Relaxed structures from a DFT study of the aqueous cleavage of the Si-Cl bond of SiCl(OH)2-Cl by acid hydrolysis with H3O⁺; 3 further explicit waters

They can include metastable forms and fragments. Learned potentials proposed many of the starting structures.

The reactants' complex (2 Cl, 11 H, 6 O and 1 Si atoms, charge +1, singlet), relaxed in B3LYP-D4 in a continuum of water:
20
pbc="F F F"
O 1.833 -1.232 0.436
Si 0.801 -1.314 1.67
O -0.312 -0.135 1.707
Cl -0.266 -3.075 1.668
Cl 1.956 -1.285 3.373
O -2.458 -0.221 -0.124
O 0.923 -0.934 -2.089
O -0.725 1.013 -1.507
O 0.388 2.209 0.557
H 1.507 -1.155 -0.5
H -0.041 0.771 1.398
H -1.92 -0.276 0.695
H -3.246 0.293 0.111
H 0.461 -1.721 -2.426
H -0.08 0.288 -1.798
H 1.615 -0.74 -2.743
H -0.253 1.555 -0.798
H -1.497 0.531 -1.005
H -0.027 3.034 0.86
H 1.341 2.393 0.515

The products' complex (2 Cl, 11 H, 6 O and 1 Si atoms, charge +1, singlet), relaxed in B3LYP-D4 in a continuum of water:
20
pbc="F F F"
O -1.756 -0.413 -2.085
Si -1.01 -1.578 -1.255
O -1.374 -1.393 0.334
Cl -1.669 -3.376 -1.969
Cl -0.623 2.408 -1.268
O 0.63 -1.5 -1.344
O 1.399 0.882 2.111
O 1.77 0.751 -0.463
O -1.107 1.033 1.402
H -1.47 0.524 -1.941
H -1.069 -2.047 0.986
H 1.452 -0.157 -0.758
H 1.089 -1.764 -2.16
H -1.034 1.601 0.568
H 1.065 1.402 -0.787
H 1.653 0.103 2.635
H 1.793 1.65 2.561
H 1.732 0.776 0.554
H -0.17 1 1.798
H -1.301 0.098 1.08

An intermediate (2 Cl, 11 H, 6 O and 1 Si atoms, charge +1, singlet), relaxed in B3LYP-D4 in a continuum of water:
20
pbc="F F F"
O 0.137 -1.171 1.035
Si 1.739 -0.845 0.716
O 2.659 0.266 1.504
Cl 2.428 -2.543 2.015
Cl 2.516 -1.704 -1.037
O -1.839 0.487 1.407
O -0.517 0.262 -2.272
O 1.074 0.616 -0.249
O -2.608 1.215 -0.81
H -0.031 -1.98 1.546
H 3.256 -0.084 2.182
H -1.935 0.868 -1.45
H -1.051 -0.135 1.268
H -1.519 1.261 1.904
H -0.59 -0.666 -2.552
H -0.254 0.754 -3.068
H 1.711 1.318 -0.467
H 0.474 0.468 -1.055
H -3.452 0.797 -1.048
H -2.198 0.819 0.43
